Relaxed crystal structures

Y5Sn4 (Cmce), relaxed in r2SCAN:
{"group": "Cmce", "cell": {"a": 15.536, "b": 8.157, "c": 8.141}, "sites": [["Y", "4a", 0, 0, 0], ["Y", "16g", 0.1373, 0.1691, 0.3331], ["Sn", "8d", 0.2049, 0, 0], ["Sn", "8f", 0, 0.133, 0.6336]]}
